Relaxed structures from a DFT study of the asymmetric 50.1° grain boundary (2 -3 0)/(-2 8 -7) (Σ39) in fluorite CoSi2

They can include metastable forms and reference structures, such as a clean host or a free molecule. Learned potentials proposed many of the starting structures, and made any amorphous part.

A form of the boundary (132 Co and 264 Si atoms), relaxed in r2SCAN:
396
Lattice="9.9445 0 0.0107 4.2619 15.3666 -0.0017 1.0531 -7.7098 32.8141" pbc="T T T"
Si 7.459 8.96 0.002
Si 8.884 14.094 0.005
Co 3.896 3.038 0.36
Co 5.328 8.181 0.375
Co 6.748 13.313 0.362
Si 1.762 2.25 0.716
Si 2.479 4.81 0.73
Si 3.192 7.399 0.734
Si 3.912 9.963 0.741
Si 4.617 12.523 0.734
Si 5.324 15.078 0.72
Co 10.296 4.025 1.113
Co 11.719 9.171 1.1
Co 13.149 14.291 1.152
Si 7.467 0.695 1.502
Si 8.166 3.234 1.486
Si 8.878 5.798 1.46
Si 9.586 8.396 1.453
Si 10.302 10.947 1.479
Si 11.013 13.497 1.495
Co 5.332 -0.095 1.848
Co 6.743 5.019 1.824
Co 8.159 10.163 1.83
Si 3.893 1.666 2.205
Si 4.611 4.236 2.192
Si 5.323 6.798 2.211
Si 6.025 9.372 2.215
Si 6.75 11.945 2.222
Si 7.456 14.492 2.215
Co 1.749 0.883 2.573
Co 3.188 6.003 2.555
Co 4.615 11.162 2.583
Si 11.717 7.777 2.93
Si 12.43 10.36 2.926
Si 9.586 0.069 3.021
Si 10.299 2.67 2.968
Si 11.007 5.21 2.953
Si 13.143 12.931 3.007
Co 9.579 7.005 3.279
Co 11.004 12.12 3.343
Co 8.185 1.866 3.369
Si 7.442 6.224 3.644
Si 8.145 8.754 3.643
Si 6.042 1.081 3.686
Si 6.746 3.634 3.657
Si 8.864 11.34 3.66
Si 9.6 13.915 3.705
Co 4.619 2.862 4.037
Co 6.013 7.989 4.071
Co 7.468 13.137 4.091
Si 1.757 -0.477 4.43
Si 2.478 2.089 4.384
Si 3.19 4.636 4.401
Si 3.889 7.181 4.395
Si 4.627 9.782 4.423
Si 5.321 12.332 4.416
Co 11.004 3.844 4.844
Co 12.431 8.976 4.762
Co 13.835 14.065 4.974
Si 9.589 5.621 5.091
Si 10.273 8.198 5.122
Si 10.979 10.716 5.148
Si 8.21 0.534 5.217
Si 8.874 3.041 5.23
Si 11.696 13.232 5.199
Co 7.45 4.829 5.469
Co 8.784 9.939 5.487
Co 6.08 -0.281 5.567
Si 4.624 1.511 5.85
Si 3.922 -1.056 5.94
Si 5.323 4.047 5.869
Si 6.038 6.62 5.891
Si 6.72 9.128 5.92
Si 7.452 11.79 5.889
Co 2.503 0.737 6.215
Co 3.887 5.805 6.253
Co 5.328 10.999 6.305
Si 13.158 10.147 6.548
Si 12.459 7.615 6.598
Si 10.289 0.019 6.684
Si 10.994 2.521 6.686
Si 11.74 4.979 6.697
Si 13.667 12.687 6.788
Co 10.357 6.777 6.924
Co 11.604 11.74 7.114
Si 6.722 1.051 7.244
Co 8.885 1.72 7.217
Si 8.211 6.124 7.152
Si 9.419 11.087 7.193
Si 6.2 -1.588 7.353
Si 7.408 3.562 7.366
Si 8.954 8.589 7.423
Co 5.285 2.7 7.832
Co 6.809 7.752 7.846
Si 3.175 2.029 7.938
Si 4.572 7.052 7.967
Si 6.113 12.157 7.975
Co 8.222 13.067 7.958
Si 2.34 -0.495 8.096
Si 3.949 4.526 8.133
Si 5.411 9.583 8.054
Co 13.088 8.913 8.454
Co 11.636 3.645 8.828
Si 10.181 5.509 8.784
Si 11.141 7.728 8.82
Si 9.366 3.142 8.918
Co 10.426 9.87 8.902
Co 12.357 13.184 9.025
Co 10.106 0.009 9.071
Si 7.803 0.055 9.111
Co 7.847 5.144 9.072
Si 10.256 12.135 9.112
Si 12.434 10.876 9.202
Si 5.548 1.162 9.43
Si 0.336 -2.137 9.54
Si 6.124 3.82 9.706
Si 1.936 1.281 9.814
Si 4.022 -0.514 9.948
Co 4.934 5.884 9.91
Co 6.64 9.457 10.032
Si 4.655 8.392 10.056
Si 2.899 5.017 10.246
Si 6.902 7.146 10.218
Si 6.801 11.766 10.19
Si 8.826 10.362 10.486
Co 8.802 12.773 10.566
Si 9.114 1.285 10.753
Si 6.657 -1.579 10.869
Co 11.034 6.392 10.886
Co 8.45 3.417 10.961
Si 8.802 5.705 10.986
Si 10.851 8.853 11.001
Co 6.982 0.908 11.107
Si 10.691 4.073 11.182
Co 13.019 9.607 11.167
Si 13.01 12.041 11.244
Si 10.8 -0.391 11.436
Si 12.997 7.309 11.55
Co 0.972 -2.668 11.613
Co 2.914 0.577 11.728
Si 5.236 10.393 11.674
Si 2.983 2.848 11.754
Co 5.094 3.738 11.848
Si 3.035 -1.747 12.04
Si 5.308 5.986 12.138
Si 5.027 1.37 12.213
Si 7.344 8.973 12.206
Co 7.434 6.718 12.456
Si 9.462 12.002 12.544
Si 7.241 4.409 12.587
Co 9.485 9.691 12.589
Si 9.579 7.416 12.692
Co 7.339 -2.583 12.851
Si 7.289 -0.364 12.903
Co 9.326 0.566 12.941
Si 11.625 10.497 12.913
Si 9.339 2.857 13.012
Si 9.472 -1.769 13.215
Si 11.572 5.927 13.227
Co 11.494 3.626 13.295
Si 11.485 1.331 13.437
Si 13.701 9.063 13.426
Co 3.768 6.759 13.587
Si 3.715 4.454 13.691
Si 5.902 12.116 13.734
Co 5.886 9.831 13.786
Si 3.7 -0.129 13.866
Si 5.92 7.558 13.995
Co 3.755 -2.437 14.085
Si 5.8 2.974 14.125
Si 8.035 10.601 14.179
Co 5.826 0.681 14.266
Si 5.868 -1.676 14.456
Si 8.031 6.009 14.538
Co 7.945 3.706 14.598
Si 7.984 1.421 14.689
Si 10.157 9.094 14.704
Co 10.175 6.787 14.822
Si 10.118 4.481 14.95
Si 8.009 -3.193 14.95
Co 12.287 9.885 15.026
Si 10.102 -0.088 15.111
Si 12.301 7.589 15.21
Co 10.137 -2.384 15.298
Si 12.239 3.001 15.41
Si 4.472 10.678 15.412
Co 2.293 0.694 15.486
Si 2.316 -1.598 15.681
Si 4.454 6.107 15.695
Co 4.432 3.8 15.76
Si 4.408 1.503 15.901
Si 6.584 9.194 15.906
Co 6.585 6.898 16.08
Si 4.436 -3.112 16.184
Si 6.552 4.599 16.174
Co 8.72 9.954 16.281
Si 6.547 -0.012 16.384
Si 8.747 7.656 16.426
Co 6.575 -2.31 16.529
Si 8.743 3.044 16.636
Si 10.859 10.756 16.626
Co 8.71 0.746 16.73
Si 8.711 -1.551 16.904
Si 10.886 6.14 16.909
Co 10.863 3.843 17.05
Si 10.841 1.536 17.114
Si 12.979 9.242 17.129
Co 13.002 6.95 17.324
Si 0.878 -3.035 17.387
Si 3.056 4.642 17.4
Co 5.157 10.027 17.512
Si 2.993 0.054 17.6
Si 5.192 7.732 17.699
Co 3.007 -2.242 17.783
Si 5.177 3.162 17.86
Si 7.286 10.836 17.859
Co 5.12 0.857 17.987
Si 5.137 -1.451 18.106
Si 7.31 6.222 18.121
Co 7.35 3.937 18.211
Si 7.264 1.634 18.271
Si 9.427 9.319 18.354
Co 9.469 6.963 18.544
Si 7.26 -2.957 18.631
Si 9.495 4.67 18.685
Co 11.54 10.08 18.725
Si 9.375 0.085 18.814
Si 11.595 7.773 18.944
Co 9.409 -2.187 19.024
Si 9.393 -4.472 19.076
Si 11.579 3.189 19.118
Co 11.527 0.884 19.223
Si 1.594 -1.42 19.384
Si 3.81 6.312 19.372
Co 3.8 4.017 19.514
Si 3.723 1.717 19.583
Si 5.823 9.412 19.595
Si 5.955 4.787 19.798
Si 3.67 -2.854 19.897
Co 5.969 7.078 19.869
Si 8.006 8.007 19.907
Co 7.956 10.226 19.959
Si 5.715 0.228 20.117
Co 5.809 -2.048 20.22
Si 8.054 3.235 20.223
Si 5.833 -4.359 20.266
Co 7.861 0.926 20.354
Si 7.951 -1.33 20.604
Si 10.267 6.273 20.597
Si 9.987 1.658 20.672
Si 12.26 9.39 20.769
Co 10.201 3.905 20.961
Si 10.058 -2.749 21.136
Si 12.312 4.795 21.055
Co 12.381 7.066 21.082
Co 14.323 10.312 21.197
Si 2.298 0.334 21.26
Si 4.495 8.034 21.374
Si 2.285 -4.397 21.566
Co 2.276 -1.964 21.643
Si 4.603 3.57 21.627
Co 8.313 6.736 21.703
Si 4.444 -1.21 21.809
Si 6.493 1.939 21.824
Co 6.845 4.226 21.849
Co 4.261 1.251 21.923
Si 8.638 9.222 21.941
Si 6.181 6.359 22.056
Co 6.492 -5.129 22.243
Si 6.468 -2.719 22.324
Si 8.494 -4.122 22.62
Si 8.392 0.498 22.591
Si 12.396 2.627 22.563
Co 8.654 -1.814 22.778
Si 10.64 -0.749 22.754
Co 10.361 1.759 22.9
Si 11.273 8.158 22.862
Si 13.359 6.363 22.996
Si 9.171 3.824 23.104
Si 5.014 9.78 23.259
Si 9.747 6.481 23.38
Si 2.861 -3.233 23.608
Si 5.039 -4.491 23.698
Co 7.448 2.5 23.738
Co 5.188 7.634 23.739
Si 7.492 7.588 23.699
Co 2.938 -5.541 23.785
Co 4.869 -2.226 23.908
Si 5.929 4.502 23.892
Si 4.153 -0.084 23.99
Si 5.113 2.135 24.026
Co 3.659 3.998 23.982
Co 2.207 -1.27 24.356
Si 11.346 3.117 24.677
Si 12.954 8.138 24.714
Si 9.182 -4.513 24.834
Si 9.884 -1.94 24.755
Si 10.722 0.592 24.843
Co 7.073 -5.424 24.852
Si 12.119 5.615 24.871
Co 8.486 -0.108 24.964
Co 10.01 4.944 24.977
Si 6.341 -0.946 25.387
Si 7.887 4.081 25.444
Si 9.094 9.231 25.457
Si 5.876 -3.443 25.616
Co 6.41 5.923 25.593
Si 8.572 6.592 25.566
Co 3.691 -4.097 25.696
Si 7.084 1.52 25.658
Co 4.938 0.866 25.886
Si 1.627 -5.044 26.022
Si 3.555 2.665 26.113
Si 4.301 5.123 26.124
Si 5.006 7.625 26.126
Si 2.836 0.029 26.212
Si 2.137 -2.503 26.262
Co 9.966 -3.356 26.504
Co 11.408 1.838 26.557
Co 12.791 6.906 26.595
Si 7.843 -4.147 26.921
Si 8.574 -1.484 26.89
Si 9.257 1.023 26.919
Si 9.972 3.597 26.941
Si 11.373 8.7 26.87
Si 10.671 6.132 26.96
Co 9.215 7.924 27.242
Co 6.511 -2.296 27.323
Co 7.845 2.815 27.341
Si 3.599 -5.589 27.611
Si 6.421 4.603 27.579
Si 7.085 7.11 27.593
Si 4.316 -3.073 27.662
Si 5.022 -0.555 27.687
Si 5.706 2.023 27.719
Co 1.459 -6.422 27.835
Co 2.864 -1.332 28.048
Co 4.291 3.799 27.965
Si 9.973 -4.689 28.394
Si 10.667 -2.138 28.387
Si 11.405 0.462 28.415
Si 12.105 3.007 28.409
Si 12.817 5.554 28.426
Si 13.538 8.121 28.38
Co 7.827 -5.494 28.719
Co 9.282 -0.346 28.739
Co 10.675 4.781 28.773
Si 5.695 -6.271 29.105
Si 6.43 -3.697 29.149
Si 9.253 6.563 29.124
Si 7.15 -1.111 29.167
Si 7.853 1.42 29.165
Si 8.549 4.009 29.153
Co 7.109 5.778 29.44
Co 4.291 -4.476 29.467
Co 5.715 0.639 29.531
Si 2.152 -5.287 29.803
Si 4.996 4.973 29.841
Si 5.709 7.574 29.789
Si 2.865 -2.717 29.883
Si 3.578 -0.133 29.88
Si 4.288 2.433 29.856
Co 10.68 -3.519 30.226
Co 13.546 6.761 30.237
Co 12.107 1.641 30.255
Si 7.839 -6.849 30.595
Si 8.545 -4.302 30.587
Si 9.269 -1.729 30.595
Si 9.972 0.845 30.599
Si 10.684 3.407 30.618
Si 11.402 5.978 30.605
Co 7.136 -2.52 30.979
Co 8.552 2.625 30.986
Co 9.963 7.738 30.962
Si 4.282 -5.853 31.315
Si 4.993 -3.304 31.331
Si 7.129 4.41 31.323
Si 7.827 6.948 31.308
Si 5.709 -0.752 31.356
Si 6.417 1.845 31.35
Co 2.146 -6.648 31.658
Co 3.576 -1.528 31.71
Co 4.999 3.619 31.697
Si 9.971 -7.434 32.089
Si 10.678 -4.88 32.076
Si 11.382 -2.32 32.069
Si 12.102 0.245 32.076
Si 12.816 2.834 32.08
Si 13.533 5.394 32.094
Co 8.547 -5.669 32.448
Co 9.967 -0.538 32.435
Co 11.399 4.605 32.45
Si 6.41 -6.451 32.805
Si 7.087 -3.89 32.814
Si 7.836 -1.317 32.808
Si 9.261 3.824 32.81

A form of the boundary (128 Co and 256 Si atoms), relaxed in r2SCAN:
384
Lattice="9.9445 0 -0.0044 4.2619 15.3666 -0.0014 0.5612 -6.8941 31.7376" pbc="T T T"
Co 4.972 0 0
Co 7.82 10.246 0.025
Si 3.539 1.759 0.358
Si 4.254 4.336 0.351
Si 4.974 6.894 0.394
Si 5.685 9.471 0.398
Si 6.41 12.025 0.414
Si 7.109 14.569 0.416
Co 1.41 0.976 0.726
Co 2.839 6.105 0.736
Co 4.28 11.241 0.805
Si 9.231 0.183 1.128
Si 9.932 2.748 1.052
Si 10.644 5.314 1.056
Si 11.374 7.887 1.106
Si 12.084 10.45 1.112
Si 12.8 13.019 1.142
Co 7.802 1.96 1.429
Co 9.231 7.096 1.428
Co 10.662 12.223 1.475
Si 5.671 1.184 1.829
Si 6.376 3.727 1.799
Si 7.093 6.327 1.807
Si 9.219 13.979 1.834
Si 7.818 8.864 1.857
Si 8.532 11.433 1.867
Co 4.242 2.948 2.185
Co 5.681 8.105 2.24
Co 7.099 13.184 2.291
Si 1.415 -0.397 2.575
Si 2.12 2.135 2.587
Si 2.834 4.723 2.562
Si 3.545 7.298 2.574
Si 4.288 9.884 2.672
Si 4.976 12.392 2.677
Co 10.652 3.92 2.892
Co 12.087 9.088 2.957
Co 13.512 14.18 3.02
Si 9.229 5.69 3.238
Si 7.789 0.58 3.273
Si 8.515 3.155 3.254
Si 9.951 8.295 3.251
Si 10.669 10.857 3.324
Si 11.358 13.412 3.305
Co 7.089 4.925 3.622
Co 5.639 -0.199 3.664
Co 8.522 10.055 3.708
Si 4.216 1.583 4.029
Si 4.954 4.162 3.991
Si 5.667 6.69 4.044
Si 6.377 9.276 4.106
Si 7.791 14.338 4.145
Si 7.112 11.829 4.153
Co 3.535 5.907 4.422
Co 2.104 0.731 4.46
Co 4.98 11.057 4.642
Si 10.64 2.557 4.748
Si 11.352 5.108 4.728
Si 12.123 7.706 4.786
Si 12.785 10.235 4.811
Si 9.924 -0.034 4.901
Si 13.542 12.844 4.877
Co 9.935 6.895 5.04
Co 8.519 1.767 5.084
Co 11.384 12.065 5.173
Si 6.357 1.084 5.413
Si 7.097 3.546 5.44
Si 7.816 6.104 5.421
Si 8.532 8.655 5.5
Si 9.285 11.214 5.503
Si 9.905 13.857 5.488
Co 4.91 2.833 5.844
Co 6.352 7.839 5.91
Co 7.871 12.904 6.106
Si 2.77 1.992 6.236
Si 2.07 -0.57 6.341
Si 3.487 4.58 6.282
Si 4.237 7.049 6.296
Si 5.096 9.723 6.54
Si 5.672 12.298 6.495
Co 11.32 3.738 6.617
Co 12.875 8.849 6.666
Si 10.647 8.044 6.769
Si 11.98 13.419 6.818
Co 9.883 -1.378 6.92
Si 9.184 2.949 6.932
Si 9.99 5.563 6.9
Si 8.482 0.501 6.975
Si 11.486 10.685 6.988
Co 6.273 -0.081 7.342
Co 7.839 4.743 7.256
Co 9.272 9.898 7.39
Si 4.226 -0.909 7.62
Si 5.666 4.075 7.564
Si 4.793 1.624 7.707
Si 6.402 6.471 7.701
Si 7.272 8.762 7.686
Co 6.824 10.944 7.948
Si 8.845 11.968 8.095
Co 2.771 0.706 8.2
Co 4.185 5.734 8.214
Si 11.215 2.483 8.514
Si 2.026 4.907 8.478
Si 6.37 -1.774 8.712
Si 10.577 -0.013 8.825
Co 8.975 1.696 8.836
Co 10.72 6.845 8.765
Si 3.015 7.678 8.815
Co 12.928 10.087 8.815
Si 12.99 12.381 8.821
Si 8.687 5.899 8.926
Si 10.869 9.151 8.88
Si 6.696 1.41 9.122
Co 5.237 13.036 9.082
Si 7.744 3.613 9.315
Si 5.1 10.819 9.385
Si 2.967 -1.396 9.652
Co 5.452 3.362 9.732
Co 7.236 7.287 9.755
Si 3.517 2.088 9.869
Si 5.592 5.775 9.937
Si 7.284 9.531 9.93
Co 9.397 10.194 10.184
Si 9.385 7.856 10.375
Si 9.518 12.393 10.431
Co 7.39 -2.2 10.579
Co 1.906 3.697 10.606
Si 11.645 10.866 10.588
Si 7.64 -0.003 10.653
Si 9.676 2.946 10.669
Si 11.626 6.131 10.749
Si 9.588 -1.568 10.816
Co 3.862 6.886 10.909
Si 3.756 9.27 10.903
Co 9.71 0.682 10.967
Si 3.9 4.582 11.27
Si 5.908 12.458 11.291
Si 1.72 1.558 11.414
Si 5.889 7.895 11.522
Co 5.822 10.18 11.464
Co 3.74 -1.981 11.686
Si 3.808 0.272 11.681
Co 5.936 1.074 11.719
Si 6.057 3.311 11.921
Si 8.02 6.371 11.911
Si 7.971 11.005 11.866
Co 8.193 4.04 12.018
Si 5.933 -1.254 12.136
Co 10.214 7.076 12.334
Si 10.186 9.422 12.26
Si 8.159 1.718 12.376
Si 10.325 4.765 12.423
Si 12.372 7.831 12.629
Co 12.344 10.134 12.599
Si 12.369 12.474 12.614
Co 10.238 -2.073 12.963
Si 10.276 0.204 13.049
Si 2.443 3.316 13.051
Si 4.482 11.003 13.077
Si 4.528 6.393 13.159
Si 2.409 -1.273 13.424
Co 2.472 1.024 13.412
Co 4.565 4.111 13.414
Si 6.639 9.486 13.519
Si 4.617 1.816 13.572
Co 6.653 7.185 13.553
Si 6.729 4.899 13.724
Si 4.51 -2.763 13.803
Co 8.776 10.287 13.842
Si 6.662 0.341 14.019
Si 8.791 7.962 13.955
Co 6.646 -1.961 14.153
Si 8.802 3.424 14.232
Si 10.914 11.077 14.205
Co 8.765 1.133 14.478
Si 10.901 6.47 14.455
Si 8.782 -1.199 14.56
Co 10.94 4.177 14.568
Co 13.064 7.235 14.742
Si 13.054 9.542 14.704
Si 10.918 1.889 14.896
Si 3.132 4.938 15.016
Si 1.003 -2.736 15.055
Co 5.237 10.331 15.123
Si 5.249 8.023 15.184
Si 3.138 0.336 15.439
Co 3.134 -1.965 15.466
Si 5.234 3.459 15.538
Si 7.38 11.109 15.497
Si 7.376 6.533 15.641
Co 5.276 1.149 15.656
Si 5.262 -1.151 15.81
Co 7.377 4.237 15.869
Si 9.492 9.624 15.928
Si 7.378 1.941 16.097
Co 9.478 7.324 16.082
Si 7.374 -2.636 16.241
Si 9.519 5.015 16.201
Si 11.615 8.138 16.3
Co 11.62 10.438 16.272
Co 9.517 -1.858 16.615
Si 9.505 0.45 16.554
Si 11.622 3.536 16.722
Si 13.751 11.209 16.683
Si 3.836 6.585 16.842
Si 1.7 -1.069 17.034
Co 1.69 1.238 16.996
Co 3.813 4.296 17.171
Si 5.971 9.672 17.178
Si 3.853 2.004 17.284
Co 5.989 7.341 17.26
Si 3.84 -2.603 17.533
Si 5.952 5.05 17.507
Co 8.107 10.435 17.585
Si 8.092 8.132 17.719
Si 5.962 0.511 17.783
Co 5.978 -1.814 17.896
Si 10.244 11.237 17.935
Si 8.024 3.574 18.014
Si 8.114 -1.013 18.219
Co 8.101 1.289 18.185
Si 10.137 6.658 18.166
Co 10.189 4.362 18.324
Co 12.282 7.449 18.326
Si 12.345 9.746 18.314
Si 10.226 2.08 18.579
Si 10.272 -2.53 18.661
Si 12.311 5.157 18.687
Si 4.478 8.27 18.689
Co 4.515 10.546 18.775
Si 2.385 -4 19.124
Co 2.409 -1.66 19.139
Si 2.381 0.642 19.109
Si 4.429 3.708 19.316
Co 4.54 1.398 19.404
Si 6.595 6.756 19.362
Si 4.567 -0.948 19.478
Si 8.82 9.727 19.602
Co 6.561 4.434 19.72
Si 6.734 2.103 19.827
Si 8.696 5.163 19.817
Si 6.783 -2.532 19.872
Co 8.818 7.399 20.019
Si 10.945 8.202 20.057
Co 11.013 10.454 20.052
Si 8.865 0.578 20.216
Co 8.932 -1.707 20.274
Si 13.033 6.916 20.324
Si 8.846 -3.985 20.447
Si 10.854 3.891 20.468
Si 10.998 -0.797 20.836
Co 10.892 1.588 20.829
Co 5.044 7.791 20.771
Si 5.166 10.041 20.922
Si 3.127 2.342 20.989
Co 12.847 4.776 21.132
Si 5.077 5.527 21.069
Si 7.114 8.476 21.085
Si 3.109 -2.393 21.15
Co 7.364 10.673 21.159
Si 5.236 -3.919 21.307
Si 5.368 0.617 21.363
Co 5.357 -1.72 21.555
Si 7.47 -1.057 21.808
Si 9.161 2.698 21.801
Si 11.237 6.385 21.869
Co 7.518 1.186 21.983
Co 9.302 5.111 22.006
Si 11.786 9.87 22.086
Si 9.654 -2.345 22.353
Si 7.009 4.86 22.423
Si 8.058 7.063 22.616
Co 9.516 -4.562 22.657
Si 6.066 2.574 22.812
Si 1.764 -3.908 22.917
Co 1.826 -1.614 22.923
Si 3.885 -0.678 22.858
Si 11.738 0.795 22.923
Co 5.779 6.778 22.902
Si 4.177 8.486 22.913
Co 4.034 1.628 22.973
Si 8.384 10.247 23.026
Si 3.539 5.991 23.224
Si 12.728 3.566 23.26
Co 10.569 2.74 23.524
Co 11.983 7.767 23.538
Si 5.908 -3.495 23.643
Co 7.929 -2.47 23.79
Si 8.351 2.003 24.037
Si 9.96 6.85 24.031
Si 7.482 -0.289 24.052
Si 10.528 9.382 24.118
Si 9.087 4.398 24.174
Co 5.482 -1.424 24.348
Co 8.48 8.554 24.396
Co 6.915 3.731 24.482
Si 3.268 -2.212 24.75
Si 4.764 2.911 24.839
Si 5.57 5.524 24.806
Si 6.271 7.972 24.763
Co 4.871 9.852 24.818
Si 2.774 -4.946 24.92
Si 4.106 0.43 24.969
Co 1.879 -0.376 25.072
Co 3.434 4.735 25.121
Si 9.081 -3.824 25.243
Si 9.658 -1.25 25.199
Si 10.517 1.425 25.442
Si 12.683 9.044 25.397
Si 11.266 3.894 25.456
Si 11.984 6.481 25.502
Co 6.883 -4.431 25.632
Co 8.402 0.634 25.828
Co 9.843 5.64 25.894
Si 4.848 -5.384 26.25
Si 5.468 -2.74 26.236
Si 6.222 -0.181 26.238
Si 6.938 2.369 26.317
Si 7.656 4.927 26.299
Si 8.397 7.39 26.325
Co 3.37 -3.591 26.565
Co 4.819 1.579 26.698
Co 6.235 6.706 26.654
Si 4.83 8.507 26.837
Si 1.212 -4.37 26.861
Si 1.968 -1.762 26.927
Si 2.631 0.767 26.952
Si 3.402 3.365 27.01
Si 4.113 5.917 26.99
Co 9.774 -2.584 27.096
Co 11.219 2.567 27.316
Co 12.649 7.742 27.278
Si 6.963 -5.865 27.593
Si 7.642 -3.355 27.585
Si 8.376 -0.803 27.632
Si 9.087 1.784 27.694
Si 9.8 4.312 27.747
Si 10.538 6.89 27.709
Co 6.232 -1.582 28.03
Co 7.665 3.549 28.116
Co 9.115 8.672 28.074
Si 3.396 -4.939 28.433
Si 4.085 -2.384 28.414
Si 4.803 0.178 28.487
Si 5.525 2.783 28.5
Si 6.239 5.318 28.484
Si 6.965 7.893 28.465
Co 1.242 -5.707 28.718
Co 2.667 -0.615 28.781
Co 4.102 4.554 28.846
Si 9.777 -3.918 29.061
Si 10.465 -1.41 29.066
Si 11.209 1.176 29.164
Si 11.92 3.75 29.176
Si 12.634 6.338 29.151
Si 13.339 8.871 29.163
Co 7.655 -4.71 29.447
Co 9.072 0.369 29.498
Co 10.511 5.526 29.553
Si 5.534 -5.505 29.904
Si 6.222 -2.959 29.871
Si 6.935 -0.391 29.881
Si 7.661 2.147 29.931
Si 8.377 4.747 29.939
Si 9.083 7.289 29.909
Co 4.091 -3.75 30.263
Co 5.523 1.377 30.31
Co 6.952 6.513 30.309
Si 1.953 -4.545 30.596
Si 2.67 -1.977 30.626
Si 3.38 0.587 30.632
Si 5.523 8.291 30.61
Si 4.109 3.16 30.682
Si 4.822 5.725 30.686
Co 10.474 -2.768 30.933
Co 11.915 2.368 31.002
Co 13.343 7.497 31.013
Si 7.645 -6.096 31.323
Si 8.344 -3.552 31.324
Si 9.069 -0.998 31.34
Si 9.78 1.58 31.344
Si 10.5 4.137 31.387
Si 11.215 6.715 31.38
Co 6.934 -1.772 31.713
